Relaxed structures from a DFT study of these cases:
- the reaction Hf* + 4 Cl* → Hf vacancy + HfCl4(g) at a top Hf atom (originally bonded to 4 O and 3 Cl) on chlorinated monoclinic HfO2(-111), with 9.2 Cl per nm²
- the reaction Hf(hfac)* + 3 Cl* → Hf vacancy + HfCl3(hfac)(g) at a top Hf atom (originally bonded to 4 O and 3 Cl) on chlorinated monoclinic HfO2(-111), with 9.2 Cl per nm²
- a top Hf atom (originally bonded to 4 O and 3 Cl) carrying 1 hfac (the surface has 1 Cl fewer) on chlorinated monoclinic HfO2(-111), with 9.2 Cl per nm²
- the reaction Hf* + 4 Cl* + Hhfac(g) → Hf vacancy + HfCl3(hfac)(g) + HCl(g) at a top Hf atom (originally bonded to 4 O and 3 Cl) on chlorinated monoclinic HfO2(-111), with 9.2 Cl per nm²
- the reaction Hf* + Cl* + Hhfac(g) → Hf(hfac)* + HCl(g) at a top Hf atom (originally bonded to 4 O and 3 Cl) on chlorinated monoclinic HfO2(-111), with 9.2 Cl per nm²

They can include metastable forms and reference structures, such as a clean host or a free molecule. Learned potentials proposed many of the starting structures, and made any amorphous part.

A slab (C5Cl23F6HHf36O62), relaxed in r2SCAN+rVV10 with the first 42 atoms held:
133
Lattice="11.8704 0 0 -4.9449 11.0328 0 0 0 30" pbc="T T F"
Cl 4.511 2.11 6
Cl -1.092 5.788 6.001
Cl 5.171 9.465 6
Cl -0.351 2.509 6.469
Cl 5.913 6.187 6.468
Cl 0.31 9.863 6.469
Cl 7.944 3.608 6.684
Cl 2.34 7.286 6.684
Cl -3.265 10.963 6.684
Cl 7.888 0.628 6.99
Cl 2.283 4.305 6.99
Cl -3.322 7.982 6.99
O 10.39 0.469 8.192
Hf 9.594 2.335 8.177
O 4.785 4.146 8.191
Hf 3.989 6.012 8.177
O -0.821 7.824 8.192
Hf -1.616 9.69 8.177
Hf 3.752 2.41 8.281
Hf -1.853 6.087 8.281
Hf 4.413 9.765 8.281
O 4.139 0.48 8.472
O -1.466 4.158 8.473
O 4.799 7.835 8.473
Hf 6.124 0.074 8.667
Hf 0.519 3.752 8.666
Hf 6.784 7.429 8.666
O 1.78 2.051 8.759
O 8.045 5.729 8.76
O 2.44 9.406 8.759
Hf 0.452 0.42 8.874
Hf 6.717 4.098 8.874
Hf 1.112 7.775 8.874
O 5.896 2.092 9.122
O 0.29 5.77 9.121
O 6.556 9.447 9.121
O -0.585 2.196 9.509
O 5.681 5.873 9.509
O 0.076 9.551 9.509
O 8.383 2.891 9.671
O 2.777 6.569 9.671
O -2.828 10.246 9.671
O 3.77 2.916 10.392
O -1.845 6.618 10.363
O 4.418 10.267 10.393
O 6.632 0.185 10.749
O 1.017 3.86 10.736
O 7.274 7.559 10.752
O 0.229 0.293 10.98
O 6.486 3.958 10.993
O 0.893 7.654 10.985
Hf 5.456 2.025 11.281
Hf -0.176 5.712 11.262
Hf 6.104 9.391 11.28
O 4.201 0.414 11.443
O -1.418 4.084 11.435
O 4.857 7.762 11.463
Hf -0.28 2.311 11.617
Hf 0.397 9.669 11.643
Hf 8.527 3.472 11.656
Hf 5.977 6.004 11.661
Hf 2.924 7.168 11.679
Hf -2.674 10.849 11.655
O 9.668 1.684 11.816
O -1.532 9.061 11.839
O 4.064 5.358 11.861
Hf 8.433 0.043 11.994
Hf 2.811 3.735 11.956
Hf -2.782 7.434 11.951
O 8.016 5.512 12.246
O 1.757 1.829 12.28
O 2.422 9.169 12.324
O 7.242 1.888 12.524
O 1.62 5.584 12.465
O -3.957 9.295 12.5
O -1.138 6.504 12.844
O 4.506 2.825 12.908
O 5.164 10.194 12.885
O -0.107 2.91 13.633
O 8.848 3.571 13.733
O 6.083 6.512 13.735
O 0.543 10.291 13.651
O 3.249 7.231 13.76
O -2.335 11.011 13.755
O 2.399 3.698 14.106
O -3.225 7.379 14.105
O 3.041 10.996 14.175
Hf 1.546 1.704 14.409
Hf 7.831 5.362 14.355
O 0.798 7.446 14.365
O 0.224 0.076 14.477
O 6.483 3.736 14.499
Hf 2.079 5.728 14.499
Hf 2.217 9.001 14.461
Hf -3.464 9.406 14.545
Hf 7.751 1.999 14.562
O 9.731 1.591 14.761
O -1.495 9.011 14.802
Hf 4.52 3.387 14.943
Hf -1.126 7.068 14.943
O 4.019 5.299 15.047
Hf 5.178 10.692 14.986
Hf -1.365 3.433 15.118
O -2.123 5.302 15.08
O 4.175 8.924 15.129
Hf -0.701 10.848 15.133
O 3.42 1.713 15.275
Hf 4.919 7.063 15.382
Cl 5.991 1.506 16.236
Cl 0.376 5.058 16.19
Cl 6.724 8.855 16.257
Cl 0.278 2.114 16.597
Cl 7.049 5.851 16.574
Cl 2.508 7.123 16.617
Cl 0.895 9.613 16.614
Cl 8.671 3.153 16.836
Cl -2.604 10.597 16.822
O 4.467 3.874 17.072
Cl -1.648 7.33 17.289
Cl 4.426 10.966 17.278
O 4.921 6.963 17.539
C 4.307 4.041 18.309
F 2.6 2.437 18.492
C 4.835 6.479 18.687
F 4.622 1.765 18.892
C 3.77 2.792 19.041
C 4.537 5.172 19.09
F 6.047 8.327 19.509
C 5.002 7.547 19.787
F 3.901 8.31 19.825
H 4.422 5.035 20.154
F 3.576 2.975 20.348
F 5.184 7.018 21.002

A slab (C5Cl23F6HHf36O62), relaxed in r2SCAN+rVV10 with the first 42 atoms held:
133
Lattice="11.8704 0 0 -4.9449 11.0328 0 0 0 30" pbc="T T F"
Cl 4.511 2.11 6
Cl -1.092 5.788 6.001
Cl 5.171 9.465 6
Cl -0.351 2.509 6.469
Cl 5.913 6.187 6.468
Cl 0.31 9.863 6.469
Cl 7.944 3.608 6.684
Cl 2.34 7.286 6.684
Cl -3.265 10.963 6.684
Cl 7.888 0.628 6.99
Cl 2.283 4.305 6.99
Cl -3.322 7.982 6.99
O 10.39 0.469 8.192
Hf 9.594 2.335 8.177
O 4.785 4.146 8.191
Hf 3.989 6.012 8.177
O -0.821 7.824 8.192
Hf -1.616 9.69 8.177
Hf 3.752 2.41 8.281
Hf -1.853 6.087 8.281
Hf 4.413 9.765 8.281
O 4.139 0.48 8.472
O -1.466 4.158 8.473
O 4.799 7.835 8.473
Hf 6.124 0.074 8.667
Hf 0.519 3.752 8.666
Hf 6.784 7.429 8.666
O 1.78 2.051 8.759
O 8.045 5.729 8.76
O 2.44 9.406 8.759
Hf 0.452 0.42 8.874
Hf 6.717 4.098 8.874
Hf 1.112 7.775 8.874
O 5.896 2.092 9.122
O 0.29 5.77 9.121
O 6.556 9.447 9.121
O -0.585 2.196 9.509
O 5.681 5.873 9.509
O 0.076 9.551 9.509
O 8.383 2.891 9.671
O 2.777 6.569 9.671
O -2.828 10.246 9.671
O 3.762 2.925 10.382
O -1.843 6.604 10.37
O 4.425 10.274 10.398
O 6.635 0.186 10.746
O 1.013 3.864 10.742
O 7.277 7.551 10.751
O 0.227 0.293 10.981
O 6.492 3.967 10.991
O 0.892 7.65 10.985
Hf 5.443 2.039 11.283
Hf -0.164 5.706 11.269
Hf 6.107 9.386 11.277
O 4.202 0.411 11.432
O -1.42 4.083 11.441
O 4.856 7.769 11.458
Hf -0.279 2.312 11.62
Hf 0.393 9.669 11.628
Hf -2.671 10.852 11.647
Hf 8.524 3.476 11.661
Hf 5.98 6.011 11.672
Hf 2.925 7.164 11.678
O 9.668 1.681 11.838
O -1.532 9.053 11.836
O 4.066 5.372 11.854
Hf 8.421 0.051 11.984
Hf 2.825 3.74 11.967
Hf -2.776 7.418 11.954
O 1.754 1.831 12.28
O 8.01 5.504 12.28
O 2.424 9.174 12.303
O 7.236 1.894 12.516
O 1.632 5.592 12.48
O -3.957 9.284 12.481
O 4.496 2.842 12.882
O -1.122 6.498 12.855
O 5.164 10.181 12.907
O -0.137 2.887 13.641
O 0.555 10.279 13.64
O 8.849 3.556 13.742
O 6.098 6.572 13.732
O -2.327 10.979 13.727
O 3.254 7.271 13.772
O 2.386 3.696 14.124
O -3.211 7.374 14.105
O 3.048 11.015 14.162
Hf 1.555 1.694 14.4
Hf 7.795 5.366 14.389
O 0.823 7.435 14.417
Hf 2.21 9.011 14.426
O 0.224 0.078 14.451
O 6.466 3.734 14.496
Hf 2.107 5.718 14.53
Hf -3.432 9.401 14.5
Hf 7.724 2.017 14.557
O -1.47 8.996 14.81
O 9.697 1.576 14.904
O 4.082 5.325 14.943
Hf 4.496 3.392 15
Hf -1.123 7.048 14.954
Hf 5.19 10.687 14.956
O 3.462 1.657 15.138
Hf -1.376 3.437 15.128
O -2.166 5.305 15.097
Hf -0.68 10.827 15.131
O 4.115 8.982 15.216
Hf 4.892 7.109 15.387
Cl 0.331 5.069 16.174
Cl 6.79 8.872 16.184
Cl 5.999 1.483 16.265
Cl 0.317 2.13 16.597
Cl 6.807 5.828 16.598
Cl 0.976 9.571 16.611
Cl 2.585 6.937 16.697
Cl 8.594 3.235 16.804
Cl -2.572 10.634 16.815
O 4.789 10.835 17.083
Cl 3.886 3.674 17.341
Cl -1.712 7.336 17.287
O 4.947 7.589 17.533
C 4.714 10.597 18.327
C 4.93 8.084 18.669
F 8.08 1.205 18.914
F 10.173 1.815 18.89
C 4.832 9.427 19.062
C 9.337 0.815 19.181
F 5.497 5.915 19.454
C 4.911 7.049 19.82
F 3.632 6.784 20.135
H 4.79 9.566 20.131
F 9.417 0.602 20.499
F 5.522 7.506 20.921

A slab (C5Cl23F6HHf36O62), relaxed in r2SCAN+rVV10 with the first 42 atoms held:
133
Lattice="11.8704 0 0 -4.9449 11.0328 0 0 0 30" pbc="T T F"
Cl 4.511 2.11 6
Cl -1.092 5.788 6.001
Cl 5.171 9.465 6
Cl -0.351 2.509 6.469
Cl 5.913 6.187 6.468
Cl 0.31 9.863 6.469
Cl 7.944 3.608 6.684
Cl 2.34 7.286 6.684
Cl -3.265 10.963 6.684
Cl 7.888 0.628 6.99
Cl 2.283 4.305 6.99
Cl -3.322 7.982 6.99
O 10.39 0.469 8.192
Hf 9.594 2.335 8.177
O 4.785 4.146 8.191
Hf 3.989 6.012 8.177
O -0.821 7.824 8.192
Hf -1.616 9.69 8.177
Hf 3.752 2.41 8.281
Hf -1.853 6.087 8.281
Hf 4.413 9.765 8.281
O 4.139 0.48 8.472
O -1.466 4.158 8.473
O 4.799 7.835 8.473
Hf 6.124 0.074 8.667
Hf 0.519 3.752 8.666
Hf 6.784 7.429 8.666
O 1.78 2.051 8.759
O 8.045 5.729 8.76
O 2.44 9.406 8.759
Hf 0.452 0.42 8.874
Hf 6.717 4.098 8.874
Hf 1.112 7.775 8.874
O 5.896 2.092 9.122
O 0.29 5.77 9.121
O 6.556 9.447 9.121
O -0.585 2.196 9.509
O 5.681 5.873 9.509
O 0.076 9.551 9.509
O 8.383 2.891 9.671
O 2.777 6.569 9.671
O -2.828 10.246 9.671
O 3.766 2.926 10.382
O -1.846 6.601 10.379
O 4.423 10.272 10.392
O 6.633 0.186 10.747
O 1.013 3.867 10.742
O 7.277 7.551 10.754
O 0.226 0.291 10.985
O 6.49 3.965 10.99
O 0.893 7.646 10.983
Hf 5.443 2.036 11.296
Hf -0.178 5.71 11.268
Hf 6.104 9.387 11.283
O 4.196 0.414 11.432
O -1.42 4.086 11.457
O 4.856 7.759 11.461
Hf -0.273 2.316 11.622
Hf 0.388 9.673 11.617
Hf 8.522 3.472 11.664
Hf 5.989 5.996 11.653
Hf 2.933 7.16 11.671
Hf -2.677 10.846 11.656
O 9.672 1.684 11.822
O -1.536 9.056 11.822
O 4.061 5.37 11.873
Hf 8.432 0.058 11.981
Hf 2.835 3.723 11.968
Hf -2.777 7.425 11.972
O 1.758 1.828 12.285
O 8.019 5.505 12.267
O 2.42 9.164 12.292
O 7.235 1.896 12.521
O 1.623 5.587 12.488
O -3.961 9.281 12.496
O 4.501 2.849 12.89
O -1.092 6.536 12.872
O 5.142 10.158 12.897
O -0.11 2.905 13.637
O 0.541 10.278 13.626
O 8.811 3.566 13.745
O 6.076 6.492 13.71
O -2.339 10.976 13.741
O 3.235 7.241 13.794
O 2.414 3.704 14.129
O -3.234 7.366 14.107
O 3.034 11.015 14.15
Hf 1.544 1.683 14.411
Hf 7.793 5.349 14.386
Hf 2.206 9.045 14.398
O 0.213 0.076 14.47
O 6.428 3.73 14.54
Hf 2.053 5.714 14.491
Hf -3.451 9.395 14.534
Hf 7.712 2.01 14.576
O 0.868 7.424 14.56
O 9.71 1.591 14.779
O -1.472 8.99 14.786
Hf -1.133 7.044 14.992
Hf 5.152 10.694 14.992
O 3.463 1.669 15.144
Hf -1.378 3.425 15.121
Hf 4.454 3.426 15.066
O -2.155 5.292 15.078
Hf -0.683 10.822 15.133
O 3.911 5.388 15.242
O 4.06 8.947 15.227
Hf 4.926 7.111 15.336
Cl 0.341 5.075 16.161
Cl 6.706 8.863 16.182
Cl 5.989 1.45 16.27
Cl 0.315 2.146 16.598
Cl 6.85 5.838 16.583
Cl 0.998 9.53 16.588
Cl 8.631 3.183 16.824
Cl -2.593 10.625 16.799
Cl -1.905 7.353 17.237
O 4.561 7.276 17.331
Cl 4.523 11.004 17.308
Cl 3.958 3.582 17.441
O 1.896 6.863 17.382
C 2.08 6.822 18.599
C 4.472 7.172 18.604
F 6.672 8.061 18.885
F 0.029 5.696 19.051
C 3.312 6.957 19.285
C 5.762 7.255 19.438
C 0.83 6.666 19.504
F 0.145 7.818 19.519
F 6.306 6.034 19.56
H 3.334 6.902 20.361
F 5.511 7.709 20.671
F 1.148 6.366 20.772

A slab (C5Cl23F6HHf36O62), relaxed in r2SCAN+rVV10 with the first 42 atoms held:
133
Lattice="11.8704 0 0 -4.9449 11.0328 0 0 0 30" pbc="T T F"
Cl 4.511 2.11 6
Cl -1.092 5.788 6.001
Cl 5.171 9.465 6
Cl -0.351 2.509 6.469
Cl 5.913 6.187 6.468
Cl 0.31 9.863 6.469
Cl 7.944 3.608 6.684
Cl 2.34 7.286 6.684
Cl -3.265 10.963 6.684
Cl 7.888 0.628 6.99
Cl 2.283 4.305 6.99
Cl -3.322 7.982 6.99
O 10.39 0.469 8.192
Hf 9.594 2.335 8.177
O 4.785 4.146 8.191
Hf 3.989 6.012 8.177
O -0.821 7.824 8.192
Hf -1.616 9.69 8.177
Hf 3.752 2.41 8.281
Hf -1.853 6.087 8.281
Hf 4.413 9.765 8.281
O 4.139 0.48 8.472
O -1.466 4.158 8.473
O 4.799 7.835 8.473
Hf 6.124 0.074 8.667
Hf 0.519 3.752 8.666
Hf 6.784 7.429 8.666
O 1.78 2.051 8.759
O 8.045 5.729 8.76
O 2.44 9.406 8.759
Hf 0.452 0.42 8.874
Hf 6.717 4.098 8.874
Hf 1.112 7.775 8.874
O 5.896 2.092 9.122
O 0.29 5.77 9.121
O 6.556 9.447 9.121
O -0.585 2.196 9.509
O 5.681 5.873 9.509
O 0.076 9.551 9.509
O 8.383 2.891 9.671
O 2.777 6.569 9.671
O -2.828 10.246 9.671
O 3.756 2.937 10.395
O -1.837 6.595 10.375
O 4.424 10.271 10.386
O 6.632 0.182 10.745
O 1.018 3.872 10.748
O 7.274 7.552 10.747
O 0.229 0.297 10.982
O 6.486 3.965 10.986
O 0.891 7.637 10.987
Hf 5.431 2.041 11.292
Hf -0.155 5.704 11.281
Hf 6.099 9.383 11.276
O 4.2 0.412 11.43
O -1.418 4.086 11.453
O 4.845 7.758 11.461
Hf -0.274 2.315 11.622
Hf 5.987 6.001 11.636
Hf 0.389 9.67 11.619
Hf 8.523 3.474 11.653
Hf 2.918 7.135 11.693
Hf -2.675 10.856 11.651
O 9.669 1.681 11.818
O -1.535 9.058 11.824
O 4.069 5.366 11.872
Hf 8.427 0.055 11.972
Hf 2.821 3.741 11.999
Hf -2.777 7.423 11.952
O 1.761 1.838 12.293
O 8.013 5.505 12.258
O 2.419 9.15 12.292
O 7.229 1.894 12.508
O 1.628 5.582 12.546
O -3.957 9.292 12.474
O 4.491 2.839 12.901
O -1.101 6.529 12.864
O 5.145 10.158 12.889
O -0.113 2.906 13.629
O 0.543 10.267 13.635
O 8.807 3.561 13.727
O 6.103 6.554 13.685
O -2.316 10.989 13.736
O 3.242 7.237 13.824
O -3.229 7.379 14.082
O 3.034 11.007 14.129
O 2.407 3.713 14.188
O 0.223 0.087 14.439
Hf 1.549 1.692 14.417
Hf 7.776 5.355 14.374
Hf 2.201 9.037 14.395
O 6.447 3.719 14.525
Hf -3.436 9.405 14.499
Hf 7.714 1.996 14.554
Hf 2.104 5.716 14.647
O 0.866 7.412 14.559
O 9.705 1.582 14.762
O -1.465 8.992 14.786
Hf -1.149 7.04 14.951
Hf 5.167 10.695 14.968
Hf -1.412 3.426 15.082
Hf 4.494 3.393 15.05
O -2.209 5.302 15.062
O 4.059 5.352 15.118
Hf -0.684 10.813 15.145
O 3.461 1.659 15.182
O 4.067 8.962 15.213
Hf 4.942 7.133 15.276
Cl 0.198 5.067 16.106
Cl 6.747 8.886 16.142
Cl 6.021 1.385 16.25
Cl 0.29 2.14 16.577
Cl 6.829 5.867 16.582
Cl 1.02 9.463 16.618
Cl 8.617 3.18 16.807
O 2.417 6.402 16.82
Cl -2.585 10.62 16.809
Cl -1.899 7.365 17.223
O 4.765 7.539 17.334
Cl 4.505 11.009 17.287
Cl 4.174 3.623 17.444
C 2.314 6.478 18.081
F 1.398 4.279 18.455
C 4.28 7.776 18.462
C 1.377 5.533 18.9
F 0.115 5.98 18.878
C 3.041 7.343 18.891
F 6.31 8.91 19.015
C 5.207 8.385 19.533
H 2.788 7.446 19.933
F 1.759 5.498 20.183
F 4.565 9.322 20.238
F 5.575 7.41 20.385

A slab (C5Cl23F6HHf36O62), relaxed in r2SCAN+rVV10 with the first 42 atoms held:
133
Lattice="11.8704 0 0 -4.9449 11.0328 0 0 0 30" pbc="T T F"
Cl 4.511 2.11 6
Cl -1.092 5.788 6.001
Cl 5.171 9.465 6
Cl -0.351 2.509 6.469
Cl 5.913 6.187 6.468
Cl 0.31 9.863 6.469
Cl 7.944 3.608 6.684
Cl 2.34 7.286 6.684
Cl -3.265 10.963 6.684
Cl 7.888 0.628 6.99
Cl 2.283 4.305 6.99
Cl -3.322 7.982 6.99
O 10.39 0.469 8.192
Hf 9.594 2.335 8.177
O 4.785 4.146 8.191
Hf 3.989 6.012 8.177
O -0.821 7.824 8.192
Hf -1.616 9.69 8.177
Hf 3.752 2.41 8.281
Hf -1.853 6.087 8.281
Hf 4.413 9.765 8.281
O 4.139 0.48 8.472
O -1.466 4.158 8.473
O 4.799 7.835 8.473
Hf 6.124 0.074 8.667
Hf 0.519 3.752 8.666
Hf 6.784 7.429 8.666
O 1.78 2.051 8.759
O 8.045 5.729 8.76
O 2.44 9.406 8.759
Hf 0.452 0.42 8.874
Hf 6.717 4.098 8.874
Hf 1.112 7.775 8.874
O 5.896 2.092 9.122
O 0.29 5.77 9.121
O 6.556 9.447 9.121
O -0.585 2.196 9.509
O 5.681 5.873 9.509
O 0.076 9.551 9.509
O 8.383 2.891 9.671
O 2.777 6.569 9.671
O -2.828 10.246 9.671
O 3.762 2.919 10.354
O -1.874 6.581 10.416
O 4.447 10.287 10.388
O 6.618 0.185 10.73
O 0.992 3.86 10.725
O 7.288 7.542 10.763
O 0.235 0.279 10.995
O 6.495 3.985 10.962
O 0.883 7.644 10.997
Hf 5.467 2.005 11.232
Hf -0.181 5.698 11.257
Hf 6.103 9.383 11.285
O 4.852 7.762 11.415
O 4.211 0.406 11.503
O -1.41 4.087 11.54
Hf -0.273 2.296 11.638
Hf 5.968 5.971 11.563
Hf 8.511 3.465 11.721
Hf 2.913 7.195 11.719
Hf 0.401 9.649 11.652
Hf -2.676 10.818 11.689
O 4.053 5.378 11.835
O -1.554 9.034 11.81
Hf 8.386 0.099 11.948
O 9.678 1.691 11.854
Hf 2.788 3.769 11.91
Hf -2.805 7.442 12.017
O 1.777 1.826 12.285
O 2.472 9.21 12.265
O 7.228 1.967 12.438
O 7.953 5.493 12.381
O 1.573 5.566 12.473
O -3.96 9.271 12.561
O 4.515 2.903 12.78
O -1.082 6.563 12.909
O 5.167 10.189 12.899
O 0.493 9.988 13.647
O -0.183 2.713 13.675
O 3.03 7.235 13.764
O -2.309 10.957 13.801
O 8.86 3.523 13.89
O 8.032 0.088 14.024
O 2.539 3.724 14.033
Cl 5.781 6.714 13.997
O -3.223 7.329 14.175
Hf 1.535 1.664 14.416
Hf 7.847 5.34 14.505
Hf 1.932 5.686 14.545
Hf 2.252 9.023 14.478
O 0.245 0.089 14.575
O 6.463 3.852 14.642
O 5.634 1.381 14.717
Hf 7.594 1.981 14.73
Hf 4.543 3.132 14.74
Hf -3.44 9.371 14.689
Hf -1.057 6.901 14.925
Hf 5.093 10.682 14.864
O 0.118 5.058 15.046
O 0.926 7.452 15.04
O -1.469 8.894 14.98
Hf -0.639 10.873 15.136
Hf -1.272 3.481 15.21
O 9.644 1.586 15.387
O 3.322 1.703 15.441
O -2.267 5.279 15.447
O 3.864 9.291 15.532
Cl 3.712 5.124 16.28
Cl 6.555 8.934 16.257
Cl 0.634 2.496 16.609
Cl 1.078 9.987 16.683
Cl -2.565 10.517 16.899
Cl 7.189 5.824 16.954
Cl 7.175 2.221 17.102
Cl -1.296 7.24 17.587
Cl 9.974 3.706 17.955
Hf 9.016 5.769 18.796
F 4.805 3.637 19.275
O 7.923 7.502 19.345
F 5.08 9.291 19.308
F 7.135 9.975 19.406
O 7.382 4.885 19.737
C 6.736 7.66 19.738
C 6.265 9.115 19.909
C 6.232 5.318 20.056
C 5.835 6.645 20.067
C 5.226 4.216 20.408
H 4.835 6.903 20.376
Cl -1.643 5.797 20.778
F 4.157 4.705 21.047
F 5.791 3.287 21.174
F 6.106 9.377 21.217

A slab (C5Cl23F6HHf36O62), relaxed in r2SCAN+rVV10 with the first 42 atoms held:
133
Lattice="11.8704 0 0 -4.9449 11.0328 0 0 0 30" pbc="T T F"
Cl 4.511 2.11 6
Cl -1.092 5.788 6.001
Cl 5.171 9.465 6
Cl -0.351 2.509 6.469
Cl 5.913 6.187 6.468
Cl 0.31 9.863 6.469
Cl 7.944 3.608 6.684
Cl 2.34 7.286 6.684
Cl -3.265 10.963 6.684
Cl 7.888 0.628 6.99
Cl 2.283 4.305 6.99
Cl -3.322 7.982 6.99
O 10.39 0.469 8.192
Hf 9.594 2.335 8.177
O 4.785 4.146 8.191
Hf 3.989 6.012 8.177
O -0.821 7.824 8.192
Hf -1.616 9.69 8.177
Hf 3.752 2.41 8.281
Hf -1.853 6.087 8.281
Hf 4.413 9.765 8.281
O 4.139 0.48 8.472
O -1.466 4.158 8.473
O 4.799 7.835 8.473
Hf 6.124 0.074 8.667
Hf 0.519 3.752 8.666
Hf 6.784 7.429 8.666
O 1.78 2.051 8.759
O 8.045 5.729 8.76
O 2.44 9.406 8.759
Hf 0.452 0.42 8.874
Hf 6.717 4.098 8.874
Hf 1.112 7.775 8.874
O 5.896 2.092 9.122
O 0.29 5.77 9.121
O 6.556 9.447 9.121
O -0.585 2.196 9.509
O 5.681 5.873 9.509
O 0.076 9.551 9.509
O 8.383 2.891 9.671
O 2.777 6.569 9.671
O -2.828 10.246 9.671
O 3.768 2.921 10.352
O -1.872 6.597 10.416
O 4.45 10.294 10.417
O 6.629 0.187 10.732
O 0.996 3.865 10.726
O 7.285 7.556 10.762
O 0.229 0.269 10.997
O 6.491 3.971 10.972
O 0.887 7.653 10.992
Hf 5.474 2.001 11.228
Hf -0.199 5.713 11.282
Hf 6.107 9.371 11.304
O 4.844 7.766 11.392
O 4.209 0.405 11.479
O -1.425 4.084 11.497
Hf -0.274 2.291 11.602
Hf 5.993 5.971 11.565
Hf 0.386 9.652 11.636
Hf 8.504 3.495 11.74
Hf 2.922 7.189 11.701
Hf -2.675 10.815 11.679
O 4.061 5.372 11.847
O -1.553 9.041 11.829
O 9.68 1.689 11.886
Hf 2.786 3.771 11.9
Hf 8.404 0.088 11.98
Hf -2.79 7.402 12.051
O 1.778 1.822 12.27
O 2.448 9.214 12.27
O 7.946 5.521 12.371
O 7.233 1.931 12.465
O 1.592 5.593 12.462
O -3.952 9.271 12.576
O 4.488 2.847 12.785
O -1.094 6.543 12.921
O 5.158 10.146 12.964
O -0.117 2.805 13.591
O 0.504 10.046 13.651
O 3.054 7.291 13.764
O -2.317 11.009 13.795
O 8.841 3.58 13.853
Cl 5.79 6.756 13.934
O 2.527 3.746 14.025
O 8.046 0.009 14.122
O -3.193 7.329 14.231
Hf 1.532 1.713 14.402
Hf 2.191 9.034 14.42
O 6.447 3.839 14.54
Hf 1.932 5.724 14.523
O 0.222 0.135 14.575
Hf 7.611 2.009 14.677
Hf 4.544 3.17 14.728
Hf 7.806 5.382 14.66
Hf -3.415 9.38 14.66
O 5.65 1.42 14.858
O -1.455 8.956 14.939
Hf 5.151 10.721 14.934
O 0.128 5.111 15.001
O 0.926 7.516 14.995
O 9.719 1.625 15.139
Hf -1.263 3.534 15.055
Hf -1.081 6.93 15.084
Hf -0.679 10.923 15.131
O 3.291 1.749 15.448
O -2.255 5.235 15.515
O 3.759 9.198 15.789
Cl 6.561 8.826 16.113
Cl 3.754 5.168 16.213
Cl 0.45 2.55 16.61
Cl 1.059 10.076 16.722
Cl 7.053 5.801 16.875
Cl -2.617 10.549 16.875
Cl 7.604 2.461 17.039
Cl -1.189 7.262 17.482
Cl 9.982 0.16 17.732
Hf 3.789 9.13 17.793
F 1.086 5.212 17.892
O 2.37 7.576 17.981
C 1.563 7.304 18.917
Cl 5.232 7.827 19.043
C 1.245 5.812 19.07
O 2.623 9.922 19.293
F 2.313 5.254 19.672
F 0.178 5.583 19.828
C 1.097 8.205 19.876
C 1.635 9.472 19.967
F 5.479 0.48 20.257
H 0.312 7.902 20.55
C 1.061 10.496 20.948
F 0.105 9.968 21.718
F 2.025 10.975 21.737
